Relaxed structures from a DFT study of a free-standing (110) film of 8 cation layers cut from monoclinic (P21/c) ZrO2; bare

They can include metastable forms, forms that only their symmetry keeps from distorting, and reference structures, such as a clean host or a free molecule. Many lattices were held, and may come from another functional. Learned potentials proposed many of the starting structures, and made any amorphous part.

A film (32 O and 16 Zr atoms), relaxed in r2SCAN+rVV10:
48
Lattice="5.2913 0 0 -0.8144 7.2829 0 0 0 27" pbc="T T F"
O 0.548 1.998 7.043
O 3.321 2.089 6.993
O 2.212 6.371 7.131
O -0.482 5.777 7.322
Zr 4.659 3.69 7.359
Zr 4.562 0.338 7.485
O 1.021 3.996 8.503
Zr 2.002 2.178 8.611
Zr 1.18 6.041 8.771
O 3.653 3.573 9.008
O 0.725 0.444 9.081
O 3.391 0.531 9.197
O 2.374 5.608 10.544
O -0.279 5.522 10.626
O 2.015 2.611 10.705
Zr 4.634 0.006 10.87
Zr 3.732 3.866 11.067
O 4.659 2.048 11.27
O 1.089 0.288 12.055
Zr 1.148 5.746 12.317
Zr 1.102 2.304 12.495
O 2.921 6.95 12.65
O 2.511 4.018 12.805
O -0.129 4.069 12.763
O 2.378 1.833 14.194
O 5.019 1.781 14.237
O 1.155 6.183 14.35
Zr 3.787 3.547 14.504
Zr 3.742 0.105 14.682
O 3.801 5.562 14.945
O 0.23 3.802 15.729
Zr 1.158 1.985 15.933
Zr 0.256 5.843 16.13
O 2.874 3.241 16.294
O 5.169 0.329 16.373
O 2.516 0.244 16.455
O 1.498 5.322 17.803
O 4.165 5.41 17.919
O 1.236 2.281 17.991
Zr 2.897 7.098 18.229
Zr 2.887 3.676 18.389
O 3.868 1.859 18.497
Zr 0.328 5.517 19.514
Zr 0.232 2.167 19.642
O 0.082 0.079 19.677
O 1.864 6.766 19.869
O 1.569 3.766 20.007
O 4.342 3.857 19.957
